Relaxed point defects in GeCa26S27 (Fm-3m)

Each is one defect in a periodic cell, named by the atoms that it adds and removes. Nearby atoms may have rearranged, and its site needn't be the most stable one. Unless it was free, the lattice is the bulk crystal's, which may come from another functional.

One S vacancy (Ca26GeS26, charge +2), relaxed in r2SCAN:
53
Lattice="-8.5328 0 8.5328 0 8.5328 8.5328 -8.5328 8.5328 0" pbc="T T T"
S -2.858 2.841 2.835
Ca -5.693 2.851 2.843
Ca -0.018 2.854 2.842
S -5.7 5.738 2.79
Ca -2.843 5.684 2.846
S -8.533 8.536 2.791
Ca -11.354 8.534 2.877
Ca -5.709 8.535 3.042
S -5.698 2.802 5.726
Ca -2.844 2.852 5.679
S -8.531 5.696 5.69
Ca -5.691 5.685 5.676
S -2.855 5.697 5.691
Ca -0.015 5.694 5.682
S -11.437 8.534 5.74
Ca -8.541 8.534 5.687
S -5.668 8.534 5.74
S -8.531 11.371 5.69
S -8.526 2.811 8.532
Ca -11.345 2.883 8.53
Ca -5.72 3.05 8.524
S -11.438 5.749 8.528
Ca -8.541 5.694 8.527
S -5.669 5.751 8.525
Ca -11.149 8.534 8.528
S -8.461 8.534 8.525
Ca -5.667 8.535 8.524
S -2.594 8.534 8.54
S -11.439 11.32 8.528
S -5.669 11.319 8.526
Ca -8.541 11.374 8.527
Ca -5.72 14.019 8.524
Ca -11.343 14.186 8.529
S -8.527 14.254 8.53
Ge -0.184 8.54 8.573
S -11.437 8.534 11.312
S -5.669 8.535 11.307
S -14.232 11.332 11.324
S -8.533 5.698 11.363
Ca -5.693 5.686 11.375
Ca -8.542 8.534 11.37
Ca -11.376 11.384 11.379
S -8.533 11.371 11.364
S -11.391 14.227 11.367
Ca -8.551 14.216 11.373
Ca -5.727 8.534 14.009
Ca -11.332 8.534 14.18
S -8.519 8.534 14.233
Ca -14.224 11.384 14.209
S -11.387 11.371 14.224
Ca -8.548 11.374 14.215
Ca -11.377 14.217 14.211
S -14.23 14.266 14.259

One S vacancy (Ca26GeS26, charge -2, atomic moments summing to 0.9 μB), loosely relaxed in r2SCAN:
53
Lattice="-8.5328 0 8.5328 0 8.5328 8.5328 -8.5328 8.5328 0" pbc="T T T"
S -2.893 2.847 2.843
Ca -0.036 2.783 2.776
Ca -2.884 5.693 2.842
S -5.724 5.642 2.885
S -8.575 8.531 2.949
Ca -5.777 8.49 2.902
S -5.72 2.899 5.63
Ca -2.881 2.846 5.687
S -8.582 5.684 5.677
Ca -5.74 5.705 5.69
S -2.888 5.689 5.687
Ca -0.03 5.754 5.748
S -11.445 8.536 5.671
Ca -8.594 8.537 5.685
S -5.728 8.54 5.704
Ca -2.83 8.535 5.74
S -8.575 11.392 5.67
Ca -5.741 11.38 5.679
Ca -5.789 2.907 8.479
S -8.584 2.957 8.523
S -11.442 5.678 8.533
Ca -8.593 5.692 8.53
S -5.725 5.707 8.529
Ca -2.825 5.75 8.534
Ge -14.449 8.537 8.522
Ca -11.457 8.53 8.536
S -8.61 8.536 8.526
Ca -5.729 8.535 8.527
S -2.975 8.534 8.522
Ca -2.827 11.317 8.529
S -11.448 11.387 8.527
Ca -8.595 11.379 8.525
S -5.727 11.362 8.521
S -8.577 14.117 8.533
Ca -5.779 14.163 8.571
Ca -2.824 8.531 11.309
Ca -8.575 14.276 11.32
S -8.578 5.677 11.387
Ca -5.745 5.686 11.372
S -11.438 8.529 11.386
Ca -8.595 8.532 11.369
S -5.726 8.531 11.353
S -14.257 11.378 11.369
Ca -11.423 11.366 11.365
S -8.586 11.385 11.378
Ca -5.745 11.371 11.357
S -11.435 14.214 11.382
S -8.592 8.539 14.102
Ca -5.791 8.581 14.153
S -11.43 11.384 14.212
S -14.253 14.223 14.215
Ca -11.419 14.229 14.228
Ca -8.57 11.323 14.27

One S vacancy (Ca26GeS26, charge +1, atomic moments summing to 0.2 μB), relaxed in r2SCAN:
53
Lattice="-8.5328 0 8.5328 0 8.5328 8.5328 -8.5328 8.5328 0" pbc="T T T"
Ca -5.691 2.849 2.842
S -2.851 2.843 2.836
Ca -0.01 2.847 2.836
S -5.695 5.715 2.815
Ca -2.844 5.686 2.843
S -8.536 8.536 2.789
Ca -11.364 8.535 2.851
Ca -5.7 8.535 2.917
S -5.694 2.823 5.707
Ca -2.844 2.849 5.681
S -8.532 5.692 5.685
Ca -5.689 5.687 5.678
S -2.85 5.694 5.687
S -11.407 8.534 5.71
Ca -8.535 8.534 5.682
S -5.678 8.535 5.699
S -8.532 11.375 5.686
S -8.53 2.807 8.532
Ca -11.355 2.858 8.528
Ca -5.708 2.931 8.528
S -11.406 5.717 8.528
Ca -8.537 5.69 8.527
S -5.679 5.713 8.526
Ca -11.267 8.534 8.53
S -8.5 8.534 8.524
Ca -5.677 8.535 8.524
S -2.677 8.535 8.531
S -11.406 11.351 8.528
Ca -8.537 11.379 8.527
S -5.679 11.357 8.527
Ca -5.708 14.139 8.527
Ca -11.355 14.211 8.528
S -8.531 14.259 8.53
Ge -0.089 8.536 8.57
S -11.405 8.534 11.344
S -5.679 8.535 11.345
S -14.227 11.355 11.348
S -8.533 5.694 11.368
Ca -5.691 5.688 11.374
Ca -8.538 8.535 11.375
Ca -11.377 11.383 11.376
S -8.533 11.376 11.368
S -11.384 14.226 11.369
Ca -8.543 14.223 11.367
Ca -5.717 8.534 14.128
Ca -8.541 5.699 14.221
Ca -11.346 8.534 14.202
S -8.526 8.534 14.239
Ca -14.222 11.382 14.212
S -11.382 11.374 14.22
Ca -8.541 11.369 14.221
S -14.227 14.246 14.24
Ca -11.377 14.22 14.213

One S vacancy (Ca26GeS26, charge -1, atomic moments summing to 1.4 μB), relaxed in r2SCAN:
53
Lattice="-8.5328 0 8.5328 0 8.5328 8.5328 -8.5328 8.5328 0" pbc="T T T"
Ca -0.037 2.794 2.786
S -2.894 2.85 2.846
S -5.713 5.693 2.836
Ca -2.871 5.69 2.843
S -8.551 8.533 2.94
Ca -5.766 8.536 2.974
S -5.71 2.846 5.682
Ca -2.869 2.848 5.685
S -8.568 5.684 5.675
Ca -5.733 5.694 5.682
S -2.889 5.687 5.683
Ca -0.033 5.741 5.734
S -11.462 8.535 5.692
Ca -8.587 8.535 5.688
S -5.72 8.534 5.716
Ca -2.817 8.531 5.748
S -8.568 11.387 5.675
Ca -5.732 11.373 5.685
S -8.557 2.944 8.524
Ca -5.769 2.977 8.527
S -11.463 5.703 8.531
Ca -8.588 5.693 8.528
S -5.718 5.722 8.524
Ca -2.812 5.76 8.53
Ge -14.921 8.534 8.525
Ca -11.419 8.534 8.528
S -8.608 8.535 8.527
Ca -5.718 8.535 8.528
S -2.963 8.535 8.52
S -5.719 11.347 8.526
Ca -2.814 11.31 8.534
S -11.462 11.367 8.529
Ca -8.588 11.375 8.528
S -8.555 14.123 8.528
Ca -5.768 14.091 8.525
S -5.715 8.536 11.34
Ca -2.812 8.535 11.3
Ca -8.569 14.273 11.321
S -8.571 5.682 11.381
Ca -5.736 5.693 11.366
S -11.461 8.534 11.356
Ca -8.589 8.535 11.37
S -14.245 11.379 11.372
Ca -11.403 11.378 11.375
S -8.571 11.386 11.38
Ca -5.737 11.379 11.368
S -11.426 14.219 11.378
S -8.561 8.537 14.12
Ca -5.773 8.534 14.087
S -11.419 11.379 14.218
S -14.243 14.22 14.213
Ca -11.401 14.221 14.219
Ca -8.563 11.331 14.264

One S vacancy (Ca26GeS26, charge -3, atomic moments summing to 0.5 μB), loosely relaxed in r2SCAN:
53
Lattice="-8.5328 0 8.5328 0 8.5328 8.5328 -8.5328 8.5328 0" pbc="T T T"
Ca -0.032 2.783 2.776
S -2.893 2.852 2.848
Ca -2.902 5.706 2.827
Ca -5.776 8.537 2.829
S -5.73 5.646 2.88
S -8.587 8.534 2.95
S -5.722 2.895 5.632
S -11.424 8.534 5.65
Ca -2.895 2.835 5.698
S -8.585 5.678 5.671
Ca -5.743 5.697 5.681
S -2.89 5.684 5.68
Ca -8.594 8.534 5.684
S -5.728 8.535 5.695
Ca -2.833 8.533 5.736
S -8.586 11.391 5.671
Ca -5.742 11.372 5.683
Ca -0.026 5.757 5.751
Ca -5.782 2.838 8.524
S -8.595 2.959 8.53
S -11.418 5.654 8.529
Ca -8.594 5.691 8.528
S -5.725 5.697 8.524
Ca -2.831 5.746 8.531
Ge -14.338 8.536 8.52
Ca -11.536 8.533 8.54
S -8.615 8.534 8.526
Ca -5.738 8.534 8.528
S -2.981 8.535 8.524
Ca -2.832 11.324 8.532
S -11.42 11.415 8.53
Ca -8.594 11.378 8.529
S -5.725 11.37 8.525
S -8.593 14.11 8.53
Ca -5.781 14.232 8.521
Ca -2.83 8.534 11.314
Ca -8.565 14.285 11.309
S -8.589 5.678 11.386
Ca -5.748 5.694 11.364
S -11.416 8.535 11.411
Ca -8.594 8.534 11.369
S -5.726 8.536 11.366
S -14.261 11.426 11.415
Ca -11.432 11.363 11.362
S -8.587 11.39 11.386
Ca -5.747 11.378 11.365
S -11.427 14.216 11.381
S -8.602 8.534 14.102
Ca -5.783 8.534 14.223
S -11.422 11.383 14.214
S -14.256 14.174 14.164
Ca -11.427 14.233 14.232
Ca -8.557 11.311 14.286

One Ca vacancy (Ca25GeS27, charge -2), relaxed in r2SCAN:
53
Lattice="-8.5328 0 8.5328 0 8.5328 8.5328 -8.5328 8.5328 0" pbc="T T T"
Ca -0.008 2.828 2.819
S -5.696 5.69 2.838
S -8.499 8.534 2.815
S -2.844 2.859 2.858
S -11.386 8.532 5.589
S -5.687 2.851 5.675
Ca -11.37 5.738 5.74
S -8.524 5.684 5.673
Ca -5.678 5.699 5.687
S -2.84 5.679 5.674
Ca -14.18 8.533 5.703
Ca -8.589 8.534 5.734
S -5.712 8.533 5.67
Ca -2.834 8.532 5.711
Ca -11.369 11.327 5.741
S -8.521 11.383 5.674
S -8.499 2.821 8.526
S -11.385 5.592 8.53
Ca -14.176 5.708 8.523
Ca -8.59 5.745 8.527
S -5.71 5.677 8.523
Ca -2.831 5.713 8.533
Ge -16.872 8.536 8.51
S -14.426 8.534 8.524
S -8.474 8.533 8.527
Ca -5.725 8.535 8.525
S -2.934 8.533 8.532
Ca -8.59 11.324 8.526
Ca -14.175 11.358 8.524
S -5.711 11.391 8.524
Ca -2.833 11.353 8.533
S -11.385 11.474 8.531
S -8.497 14.245 8.525
Ca -11.378 5.744 11.321
Ca -8.598 8.534 11.312
Ca -2.834 8.533 11.348
Ca -11.375 11.323 11.322
S -8.529 5.681 11.379
Ca -5.684 5.696 11.36
Ca -14.175 8.534 11.355
S -5.709 8.534 11.386
S -14.226 11.379 11.373
S -8.527 11.387 11.379
Ca -5.683 11.372 11.36
S -11.378 14.207 11.392
Ca -8.543 14.241 11.35
S -11.384 8.533 11.475
Ca -8.535 5.705 14.232
S -8.498 8.534 14.235
Ca -14.209 11.367 14.222
S -11.37 11.386 14.209
Ca -8.533 11.363 14.231
S -14.219 14.215 14.208

One Ge vacancy (Ca26S27, charge -2), loosely relaxed in r2SCAN:
53
Lattice="-8.5328 0 8.5328 0 8.5328 8.5328 -8.5328 8.5328 0" pbc="T T T"
Ca -2.788 2.786 0.002
Ca -2.785 0 2.785
Ca 0 2.787 2.787
S -5.683 5.684 2.847
S -2.851 2.852 2.853
S -8.526 8.531 2.928
Ca -5.745 0 5.746
Ca -8.528 2.788 5.743
S -5.678 2.852 5.679
Ca -11.366 5.693 5.696
S -8.529 5.675 5.675
Ca -5.692 5.698 5.692
S -2.847 5.682 5.684
S -11.39 8.532 5.673
Ca -8.531 8.532 5.675
S -5.677 8.532 5.678
Ca -11.366 11.372 5.698
S -8.529 11.389 5.674
Ca -5.691 11.368 5.694
Ca -5.743 2.787 8.529
S -8.532 2.929 8.531
S -11.388 5.675 8.533
Ca -8.531 5.676 8.532
S -5.673 5.675 8.53
S -14.135 8.531 8.538
Ca -11.387 8.532 8.532
S -8.53 8.533 8.532
Ca -5.673 8.533 8.532
S -2.926 8.531 8.525
S -11.39 11.389 8.534
Ca -8.531 11.392 8.532
S -5.674 11.389 8.531
S -8.531 14.14 8.533
Ca -11.318 14.276 8.535
Ca -14.273 8.533 11.324
Ca -8.535 14.275 11.32
Ca -11.371 5.698 11.371
S -8.533 5.674 11.39
Ca -5.696 5.694 11.367
S -11.386 8.533 11.386
Ca -8.531 8.532 11.389
S -5.673 8.533 11.391
S -14.214 11.383 11.38
Ca -11.369 11.368 11.372
S -8.532 11.388 11.389
Ca -5.696 11.372 11.367
S -11.385 14.214 11.385
S -8.538 8.533 14.137
S -11.379 11.382 14.217
S -14.211 14.214 14.211
Ca -11.323 8.532 14.273
Ca -17.062 14.277 14.278
Ca -14.277 14.276 17.062

One interstitial S atom (Ca26GeS28, charge -2), relaxed in r2SCAN:
55
Lattice="-8.5328 0 8.5328 0 8.5328 8.5328 -8.5328 8.5328 0" pbc="T T T"
S -8.316 8.749 2.345
S -2.855 2.854 2.84
S -5.692 5.686 2.834
Ca -2.865 5.674 2.847
S -9.804 7.29 4.251
S -5.695 2.842 5.667
Ca -2.871 2.849 5.714
Ca -11.319 5.739 5.664
Ca -5.681 5.661 5.706
S -2.836 5.693 5.677
S -5.681 8.532 5.679
Ca -2.818 8.531 5.72
S -8.529 11.38 5.68
Ca -8.526 14.242 5.717
Ca -8.471 8.583 5.898
S -8.326 5.39 5.961
S -11.677 8.741 5.974
S -8.52 2.818 8.527
Ca -5.669 2.865 8.517
S -5.687 5.697 8.538
Ca -2.828 5.704 8.518
S -14.257 8.538 8.533
Ca -5.687 8.52 8.536
S -2.911 8.548 8.505
S -11.371 11.381 8.547
Ca -8.545 11.386 8.543
S -5.692 11.371 8.527
Ca -2.841 11.353 8.522
S -8.522 14.172 8.509
Ca -5.717 14.221 8.514
S -11.391 5.677 8.553
Ca -8.521 5.661 8.587
Ca -11.406 8.545 8.594
S -8.544 8.526 8.609
Ge -16.83 8.763 8.612
S -11.597 13.994 11.19
Ca -2.892 8.547 11.303
Ca -8.54 14.181 11.32
Ca -8.528 2.858 11.351
S -8.565 5.673 11.399
Ca -5.725 5.667 11.365
Ca -14.205 8.538 11.357
S -11.394 8.502 11.401
Ca -8.547 8.523 11.365
S -5.716 8.531 11.363
Ca -11.396 11.336 11.374
S -14.234 11.364 11.377
S -8.537 11.351 11.366
Ca -5.703 11.372 11.381
S -8.563 8.493 14.069
Ca -5.777 8.538 14.226
Ca -8.524 11.288 14.224
Ca -14.209 11.382 14.208
S -11.381 11.366 14.226
S -14.219 14.209 14.215

One interstitial S atom (Ca26GeS28, charge -1, atomic moments summing to 0.6 μB), relaxed in r2SCAN:
55
Lattice="-8.5328 0 8.5328 0 8.5328 8.5328 -8.5328 8.5328 0" pbc="T T T"
S -8.148 8.647 2.223
S -2.886 2.823 2.841
Ca -2.857 5.65 2.855
S -5.691 5.676 2.856
Ca -8.564 5.754 2.853
Ca -8.559 11.282 2.853
S -9.635 7.906 4.016
Ca -11.286 5.815 5.618
S -5.698 2.832 5.685
Ca -5.681 5.65 5.709
S -2.845 5.653 5.693
S -5.639 8.52 5.694
Ca -11.387 11.316 5.707
S -8.518 11.355 5.72
Ca -8.536 14.215 5.706
S -8.437 5.551 5.842
S -11.63 8.592 5.931
Ca -8.363 8.563 6.055
S -8.54 2.793 8.525
S -11.379 5.669 8.543
S -5.699 5.674 8.544
S -14.233 8.503 8.505
Ca -5.697 8.511 8.541
S -2.881 8.526 8.497
Ge -16.906 8.591 8.458
Ca -14.234 11.349 8.537
S -5.702 11.357 8.542
Ca -11.374 14.21 8.531
S -8.534 14.217 8.528
Ca -5.701 14.214 8.523
Ca -8.538 5.626 8.582
Ca -11.405 8.517 8.598
S -11.384 11.363 8.553
Ca -8.549 11.402 8.577
S -8.551 8.516 8.687
Ca -3.137 8.554 11.223
S -11.521 14.106 11.297
S -8.566 5.614 11.398
Ca -14.107 8.509 11.371
S -11.373 8.506 11.401
Ca -8.593 8.51 11.4
S -5.822 8.517 11.374
S -14.23 11.347 11.391
Ca -11.396 11.365 11.389
S -8.559 11.398 11.39
Ca -5.74 11.39 11.389
Ca -14.273 14.166 11.381
S -8.55 8.504 14.092
Ca -11.334 8.519 14.242
Ca -5.781 8.515 14.233
Ca -8.536 11.335 14.233
Ca -14.198 11.387 14.225
S -11.374 11.389 14.224
S -14.218 14.201 14.215
Ca -11.375 11.363 17.05

One interstitial Ca atom (Ca27GeS27, charge +2), loosely relaxed in r2SCAN:
55
Lattice="-8.5328 0 8.5328 0 8.5328 8.5328 -8.5328 8.5328 0" pbc="T T T"
Ca -5.649 5.648 0
Ca -1.096 1.1 1.095
S -2.752 2.753 2.752
Ca -5.706 2.855 2.849
S -5.686 5.688 2.835
Ca -8.527 5.711 2.897
Ca -2.854 5.708 2.853
Ca -5.709 8.526 2.905
S -8.503 8.506 3.091
Ca -5.647 0.002 5.649
Ca -8.532 14.179 5.649
S -5.681 2.841 5.68
Ca -8.521 2.906 5.708
Ca -11.366 5.69 5.69
S -8.537 5.711 5.705
Ca -5.695 5.699 5.694
S -2.835 5.686 5.685
S -5.71 8.541 5.707
Ca -2.908 8.525 5.708
Ca -11.381 11.387 5.705
Ca -5.688 11.368 5.688
S -11.391 8.543 5.753
Ca -8.537 8.54 5.801
S -8.539 11.393 5.755
Ca -5.707 2.902 8.521
S -8.504 3.092 8.505
S -5.704 5.709 8.537
Ca -2.896 5.709 8.526
S -11.394 5.758 8.542
Ca -8.538 5.806 8.537
S -14.304 8.469 8.468
Ca -5.803 8.539 8.536
S -3.091 8.506 8.503
S -11.4 11.401 8.541
S -5.756 11.394 8.538
S -8.469 14.31 8.469
Ca -11.385 8.567 8.565
S -8.596 8.6 8.593
Ca -8.565 11.391 8.564
Ca -5.691 5.69 11.366
S -8.543 5.758 11.394
S -11.4 8.542 11.4
S -5.754 8.544 11.393
Ca -8.566 8.567 11.382
S -14.208 11.37 11.368
Ca -11.379 11.379 11.38
S -8.541 11.401 11.4
S -11.373 14.206 11.373
Ca -16.935 11.572 11.57
Ca -11.565 16.936 11.564
S -11.366 11.369 14.211
S -14.214 14.215 14.214
S -8.468 8.469 14.302
Ge -16.606 16.615 16.603
Ca -11.573 11.574 16.937

One interstitial Ca atom (Ca27GeS27, charge +1, atomic moments summing to 0.6 μB), loosely relaxed in r2SCAN:
55
Lattice="-8.5328 0 8.5328 0 8.5328 8.5328 -8.5328 8.5328 0" pbc="T T T"
Ca -2.943 2.944 0.026
Ca -5.591 5.583 0.045
Ca -0.444 0.464 0.413
Ca -2.931 0.023 2.931
Ca -5.749 2.884 2.87
S -2.884 2.887 2.883
Ca -0.026 2.941 2.94
Ca -8.58 5.732 2.92
S -5.725 5.726 2.86
Ca -2.882 5.751 2.878
Ca -5.73 8.576 2.915
S -8.587 8.596 2.999
Ca -5.597 0.062 5.612
Ca -0.051 5.589 5.612
Ca -8.565 2.943 5.737
S -5.711 2.884 5.708
Ca -2.872 2.881 5.749
Ca -11.386 5.711 5.709
Ca -5.722 5.732 5.716
S -2.871 5.722 5.718
S -8.556 5.753 5.738
S -11.391 8.569 5.746
S -5.742 8.564 5.733
Ca -2.932 8.57 5.732
S -8.564 11.392 5.746
Ca -5.709 11.392 5.708
Ca -8.569 8.577 5.763
Ca -5.733 2.943 8.566
S -8.599 3.039 8.598
Ca -2.936 5.73 8.576
S -11.395 5.752 8.566
Ca -8.574 5.784 8.573
S -5.748 5.754 8.554
Ca -11.379 8.592 8.592
S -8.579 8.578 8.578
Ca -5.775 8.579 8.569
S -3.021 8.597 8.588
S -14.175 8.676 8.618
S -11.43 11.423 8.583
Ca -8.591 11.37 8.591
S -5.749 11.394 8.563
S -8.682 14.142 8.652
Ca -5.712 5.713 11.387
S -8.569 5.752 11.404
S -11.423 8.577 11.431
Ca -8.59 8.589 11.389
S -5.749 8.571 11.402
S -14.264 11.408 11.406
Ca -11.42 11.417 11.419
S -8.58 11.42 11.436
S -11.413 14.255 11.413
S -8.618 8.645 14.229
S -14.16 14.174 14.159
S -11.402 11.403 14.264
Ge -15.968 15.945 16.013

One interstitial Ge atom (Ca26Ge2S27, charge +4), relaxed in r2SCAN:
55
Lattice="-8.5328 0 8.5328 0 8.5328 8.5328 -8.5328 8.5328 0" pbc="T T T"
Ca -3.002 3.004 0.026
Ca -5.582 5.585 0.022
Ge -0.696 0.699 0.697
S -5.745 5.749 2.839
S -8.662 8.66 2.778
Ca -5.718 2.886 2.885
S -2.863 2.867 2.862
Ca -8.557 5.667 2.918
Ca -2.884 5.72 2.883
Ca -5.668 8.56 2.915
Ca -3.003 0.03 3.002
Ca -0.026 3.004 3.001
Ca -5.581 0.024 5.581
Ca -0.023 5.584 5.582
S -5.747 2.841 5.745
Ca -8.559 2.92 5.665
Ca -2.886 2.886 5.718
Ca -11.398 5.701 5.696
S -8.551 5.725 5.724
Ca -5.701 5.701 5.701
S -2.839 5.749 5.745
S -11.365 8.559 5.75
S -5.721 8.553 5.72
Ca -2.915 8.561 5.668
S -8.557 11.368 5.75
Ca -8.56 8.562 5.789
S -14.341 8.462 8.455
S -8.463 14.342 8.462
Ca -5.664 2.921 8.558
S -5.724 5.725 8.55
Ca -2.919 5.667 8.557
S -11.366 5.752 8.557
Ca -8.561 5.791 8.561
Ca -11.322 8.559 8.556
S -8.555 8.557 8.554
Ca -5.789 8.562 8.56
Ca -8.555 11.325 8.555
S -11.392 11.396 8.564
S -5.75 11.369 8.557
S -8.654 2.779 8.654
S -2.776 8.659 8.662
Ca -8.556 8.559 11.322
Ca -5.696 5.7 11.397
S -8.558 5.752 11.366
S -11.396 8.566 11.396
S -5.751 8.559 11.365
S -14.277 11.37 11.369
Ca -11.414 11.418 11.413
S -8.564 11.396 11.393
S -11.369 14.278 11.369
Ca -14.231 11.4 14.23
S -8.455 8.461 14.339
S -11.37 11.371 14.275
S -14.253 14.254 14.252
Ge -16.425 16.425 16.423

One interstitial Ge atom (Ca26Ge2S27, charge +2), loosely relaxed in r2SCAN:
55
Lattice="-8.5328 0 8.5328 0 8.5328 8.5328 -8.5328 8.5328 0" pbc="T T T"
Ca -2.922 2.931 0.022
Ca -5.623 5.624 0.007
Ge -0.932 0.938 0.924
S -5.711 5.712 2.835
Ca -5.713 2.873 2.866
S -2.889 2.883 2.891
Ca -0.016 2.936 2.919
Ca -8.542 5.685 2.906
Ca -2.873 5.712 2.873
Ca -5.696 8.538 2.914
S -8.502 8.471 2.98
Ca -5.629 0.014 5.626
Ca -0.009 5.628 5.624
S -5.697 2.847 5.698
Ca -8.528 2.921 5.692
Ca -2.865 2.871 5.713
Ca -11.379 5.692 5.698
S -8.546 5.72 5.702
Ca -5.699 5.706 5.698
S -2.838 5.709 5.708
S -11.389 8.549 5.732
Ca -2.917 8.535 5.699
S -5.713 8.557 5.709
S -8.545 11.391 5.725
Ca -8.544 8.548 5.755
Ca -5.686 2.921 8.53
S -8.448 3.019 8.466
S -5.705 5.719 8.541
Ca -2.908 5.682 8.54
Ca -8.54 5.768 8.539
S -14.39 8.482 8.48
Ca -11.357 8.545 8.549
Ca -5.76 8.546 8.541
S -2.996 8.453 8.502
Ca -8.542 11.366 8.543
S -5.725 11.389 8.547
S -8.477 14.397 8.478
S -11.386 5.73 8.552
S -8.571 8.58 8.571
S -11.383 11.383 8.559
S -8.553 5.733 11.385
Ca -5.698 5.695 11.377
Ca -8.551 8.548 11.359
S -11.391 8.554 11.391
S -5.736 8.552 11.386
S -14.25 11.373 11.371
Ca -11.401 11.396 11.408
S -8.556 11.385 11.385
S -11.38 14.237 11.38
Ca -2.938 8.538 11.464
Ca -14.223 11.385 14.225
S -14.229 14.233 14.228
S -11.367 11.369 14.259
S -8.482 8.484 14.391
Ge -16.61 16.619 16.609

One interstitial Ge atom (Ca26Ge2S27, charge +3, atomic moments summing to 0.6 μB), loosely relaxed in r2SCAN:
55
Lattice="-8.5328 0 8.5328 0 8.5328 8.5328 -8.5328 8.5328 0" pbc="T T T"
Ca -2.962 2.967 0.011
Ca -5.609 5.611 0.011
Ge -0.835 0.84 0.833
S -5.722 5.723 2.838
Ca -5.709 2.874 2.868
S -2.853 2.853 2.854
Ca -8.548 5.683 2.911
Ca -2.873 5.71 2.873
Ca -5.683 8.547 2.916
S -8.564 8.553 2.899
Ca -2.966 0.004 2.964
Ca -0.008 2.969 2.962
Ca -5.614 0.015 5.614
Ca -0.012 5.613 5.61
S -5.714 2.847 5.713
Ca -8.541 2.92 5.684
Ca -2.868 2.873 5.709
Ca -11.385 5.696 5.699
S -8.545 5.722 5.713
Ca -5.699 5.705 5.698
S -2.839 5.721 5.72
Ca -2.919 8.545 5.683
S -11.382 8.553 5.742
S -5.719 8.553 5.716
S -8.548 11.384 5.74
Ca -5.694 11.389 5.695
Ca -8.555 8.558 5.756
S -8.541 2.915 8.548
Ca -5.683 2.918 8.542
S -5.714 5.72 8.544
Ca -2.912 5.683 8.547
S -14.382 8.477 8.477
S -5.74 11.384 8.549
S -8.476 14.388 8.476
S -11.381 5.743 8.553
Ca -8.553 5.76 8.553
S -2.904 8.545 8.563
Ca -11.347 8.554 8.553
S -8.559 8.563 8.559
Ca -5.757 8.557 8.553
S -11.392 11.394 8.557
Ca -8.551 11.352 8.551
Ca -8.554 8.555 11.347
S -8.554 5.744 11.38
Ca -5.699 5.697 11.385
S -11.394 8.556 11.394
S -5.744 8.554 11.382
S -14.256 11.372 11.37
Ca -11.404 11.402 11.406
S -8.556 11.395 11.393
S -11.377 14.249 11.377
S -14.235 14.238 14.235
S -11.368 11.37 14.26
S -8.478 8.479 14.379
Ge -16.541 16.548 16.538

One interstitial Ge atom (Ca26Ge2S27, charge +1, atomic moments summing to 0.6 μB), loosely relaxed in r2SCAN:
55
Lattice="-8.5328 0 8.5328 0 8.5328 8.5328 -8.5328 8.5328 0" pbc="T T T"
Ca -2.894 2.904 0.037
Ca -5.666 5.665 0.014
Ge -0.832 0.841 0.82
S -5.715 5.716 2.846
Ca -2.91 0.02 2.902
Ca -5.719 2.876 2.866
S -2.888 2.881 2.89
Ca -0.03 2.91 2.893
Ca -8.559 5.677 2.896
Ca -2.875 5.717 2.873
Ca -5.687 8.554 2.9
S -8.493 8.468 2.989
Ca -5.659 0.03 5.66
Ca -8.54 2.913 5.689
S -5.699 2.867 5.699
Ca -2.865 2.873 5.72
Ca -11.389 5.703 5.71
S -8.556 5.726 5.708
Ca -5.709 5.718 5.706
S -2.851 5.711 5.711
Ca -0.018 5.662 5.664
Ca -2.905 8.547 5.693
S -11.394 8.555 5.716
S -5.717 8.567 5.711
S -8.55 11.397 5.71
Ca -5.7 11.396 5.703
Ca -8.549 8.556 5.752
Ca -5.681 2.914 8.543
S -8.448 3.038 8.467
S -5.713 5.726 8.55
Ca -8.55 5.77 8.548
S -3.011 8.45 8.495
Ca -5.76 8.556 8.547
Ca -8.547 11.366 8.549
S -11.398 5.716 8.558
Ca -2.902 5.675 8.556
Ca -11.366 8.548 8.555
S -14.201 8.584 8.558
S -8.566 8.571 8.565
S -11.388 11.384 8.564
S -5.71 11.399 8.551
S -8.578 14.188 8.568
S -8.56 5.72 11.397
Ca -5.711 5.707 11.387
S -11.392 8.554 11.397
Ca -8.554 8.551 11.37
S -5.721 8.558 11.395
S -14.255 11.394 11.392
Ca -11.405 11.399 11.411
S -8.56 11.385 11.393
S -11.403 14.243 11.403
S -8.56 8.575 14.214
S -14.242 14.248 14.24
S -11.386 11.388 14.264
Ge -16.481 16.482 16.486

S in place of one Ca atom (Ca25GeS28, charge +2), relaxed in r2SCAN:
54
Lattice="-8.5328 0 8.5328 0 8.5328 8.5328 -8.5328 8.5328 0" pbc="T T T"
S -2.869 2.832 2.843
Ca -0.02 2.841 2.827
S -5.705 5.7 2.815
S -8.594 8.517 2.835
Ca -2.864 5.73 2.911
Ca -5.683 8.534 2.891
Ca -8.546 2.837 5.708
S -5.695 2.818 5.695
Ca -2.859 2.911 5.736
S -8.571 5.702 5.697
Ca -5.711 5.681 5.681
S -2.863 5.7 5.703
Ca -0.018 5.685 5.672
Ca -8.469 8.534 5.74
S -5.672 8.529 5.708
S -8.562 11.365 5.69
Ca -5.712 11.373 5.679
S -11.428 8.483 6.133
S -11.663 8.269 8.264
S -8.585 2.906 8.534
Ca -5.705 2.895 8.533
Ca -8.473 5.745 8.537
S -5.67 5.714 8.531
S -11.441 6.141 8.483
S -13.779 8.481 8.483
S -8.493 8.531 8.522
Ca -5.723 8.533 8.533
S -2.617 8.487 8.513
Ca -8.592 11.323 8.537
Ca -2.815 11.26 8.531
S -11.417 11.365 8.523
S -5.646 11.383 8.531
Ca -11.391 14.163 8.534
Ca -5.791 14.159 8.528
S -8.572 14.307 8.534
Ge -0.178 8.392 8.553
Ca -8.592 8.537 11.332
Ca -2.843 8.524 11.275
Ca -11.396 11.332 11.34
S -8.569 5.694 11.367
Ca -5.722 5.676 11.375
S -11.417 8.517 11.366
S -5.65 8.531 11.384
S -14.246 11.359 11.363
S -8.553 11.377 11.377
Ca -5.717 11.383 11.38
S -11.403 14.249 11.388
Ca -8.554 14.213 11.394
Ca -11.391 14.132 14.146
Ca -11.378 8.527 14.168
Ca -5.822 8.532 14.164
S -14.221 14.235 14.237
S -8.576 8.517 14.27
S -11.396 11.376 14.256
